Relaxed structures from a DFT study of Sn on In's site next to interstitial O in In2O3 (Ia-3); on the In site with 6 O at 2.13 to 2.23 Å

They can include metastable forms, forms that only their symmetry keeps from distorting, and reference structures, such as a clean host or a free molecule. Many lattices were held, and may come from another functional. Learned potentials proposed many of the starting structures, and made any amorphous part.

A supercell with the defect (63 In, 97 O and 1 Sn atoms, charge +1), relaxed in r2SCAN:
161
Lattice="0 -10.157 -10.157 0 -10.157 10.157 -10.157 0 10.157" pbc="T T T"
In -2.191 -10.155 -7.625
In -0.001 -7.611 -7.288
O -0.971 -11.584 -6.435
O -1.425 -8.811 -6.059
In -2.561 -12.349 -5.104
In -5.077 -10.153 -5.074
In -0.004 -10.159 -5.092
O -1.48 -13.952 -4.184
O -3.651 -8.814 -4.109
O -4.124 -11.583 -3.745
O -1.372 -11.14 -3.707
O -0.971 -6.503 -3.746
In -0.077 -12.793 -3.043
In -2.224 -15.262 -2.542
In -2.875 -10.158 -2.546
In -2.194 -5.073 -2.542
In -5.081 -12.697 -2.199
In -0.004 -7.603 -2.203
O -3.756 -14.266 -1.43
O -1.028 -13.822 -1.401
O -6.415 -11.127 -1.426
O -1.346 -9.165 -1.424
O -4.123 -8.728 -1.343
O -0.973 -3.643 -1.337
O -1.407 -16.574 -0.971
O -3.641 -11.487 -0.974
O -1.432 -6.409 -0.971
In -5.071 -15.229 -0.001
In -2.523 -13.021 -0.021
In -7.618 -12.356 -0.004
In -5.082 -10.161 -0.001
In -2.561 -7.952 -0.018
In -5.037 -5.117 0.013
In -0.002 -5.077 -0.002
In -2.543 -2.88 0.005
In -0.021 -10.043 0.086
O -3.64 -16.568 0.969
O -1.383 -11.481 0.987
O -6.509 -8.823 0.973
O -3.641 -6.433 0.987
O -1.433 -1.335 0.955
O -0.963 -18.887 1.333
O -4.074 -13.801 1.338
O -6.045 -11.591 1.341
O -1.291 -14.248 1.398
O -8.819 -11.128 1.418
O -3.74 -9.199 1.423
O -1.006 -8.691 1.368
O -6.403 -6.065 1.436
O -1.343 -4.112 1.425
O -4.109 -3.659 1.351
In -5.077 -7.636 2.209
In -0.001 -2.542 2.184
In -2.861 -15.225 2.529
In -7.279 -10.167 2.538
In -2.875 -5.086 2.545
In -2.212 -10.158 2.557
In -5.074 -12.703 2.878
In -5.057 -2.572 2.925
O -1.333 -16.193 3.643
O -8.817 -9.187 3.648
O -1.345 -6.073 3.64
O -3.749 -0.967 3.638
O -4.098 -16.653 3.737
O -6.413 -14.272 3.661
O -9.193 -13.822 3.717
O -0.955 -11.583 3.736
O -3.735 -11.136 3.665
O -6.05 -8.743 3.75
O -4.109 -6.513 3.744
O -6.415 -4.117 3.671
O -3.65 -13.897 4.11
O -6.503 -11.506 4.111
O -1.421 -8.828 4.115
O -8.738 -6.428 4.117
O -3.655 -3.757 4.115
In -0.007 -5.122 5.038
In -2.537 -17.43 5.074
In -5.075 -15.236 5.082
In -0.002 -15.232 5.081
In -7.624 -13.05 5.065
In -2.536 -12.36 5.082
In -5.08 -10.168 5.078
In 0 -10.16 5.086
In -7.619 -7.967 5.074
In -2.545 -7.294 5.078
In -5.082 -5.095 5.089
In -7.619 -2.881 5.088
O -6.502 -16.573 6.047
O -3.661 -8.83 6.049
O -1.424 -13.894 6.05
O -8.741 -11.521 6.053
O -6.514 -6.433 6.054
O -8.825 -14.331 6.426
O -4.12 -11.587 6.431
O -9.191 -8.73 6.412
O -0.98 -6.522 6.412
O -6.05 -3.66 6.418
O -6.418 -19.343 6.501
O -3.739 -16.199 6.505
O -6.067 -13.811 6.46
O -1.346 -11.132 6.502
O -6.408 -9.209 6.522
O -3.751 -6.068 6.504
O -8.819 -4.109 6.505
In -5.079 -17.768 7.273
In -5.083 -7.619 7.278
In -7.287 -15.227 7.608
In -2.877 -10.155 7.615
In -7.966 -10.126 7.593
In -7.278 -5.078 7.622
In -10.155 -17.771 7.955
In -5.066 -12.7 7.966
O -9.56 -11.305 8.625
O -8.808 -16.175 8.734
O -3.735 -14.265 8.737
O -1.341 -9.189 8.728
O -8.82 -6.045 8.728
O -6.052 -16.633 8.812
O -8.839 -12.587 8.832
O -4.104 -8.724 8.814
O -6.047 -6.508 8.822
O -9.183 -1.416 8.812
O -6.528 -11.142 8.852
O -8.73 -18.955 9.178
O -3.696 -11.492 9.194
O -8.728 -8.804 9.199
O -6.506 -3.741 9.19
O -6.444 -13.877 9.28
In -10.135 -15.192 10.119
In -7.615 -17.426 10.164
In -5.066 -10.115 10.152
In -2.523 -7.949 10.156
In -7.61 -7.265 10.158
Sn -7.453 -12.431 10.3
O -6.5 -8.831 11.138
O -8.731 -3.742 11.117
O -8.6 -13.882 11.2
O -8.717 -11.166 11.446
O -9.19 -16.627 11.488
O -6.017 -11.627 11.507
O -9.184 -6.511 11.49
O -3.737 -9.181 11.583
O -6.407 -6.05 11.583
In -10.146 -12.7 12.365
In -5.065 -7.604 12.361
In -7.938 -15.276 12.737
In -7.259 -10.136 12.713
In -7.954 -5.077 12.686
In -10.151 -7.614 13.044
O -8.828 -9.218 13.779
O -9.184 -13.809 13.9
O -6.043 -8.725 13.9
O -6.507 -11.499 14.244
O -8.718 -6.442 14.244
In -7.613 -7.961 15.238
O -8.728 -11.493 16.205
O -9.183 -8.727 16.564
In -10.154 -12.696 17.437
In -7.955 -10.153 17.775
In -10.153 -10.154 20.308
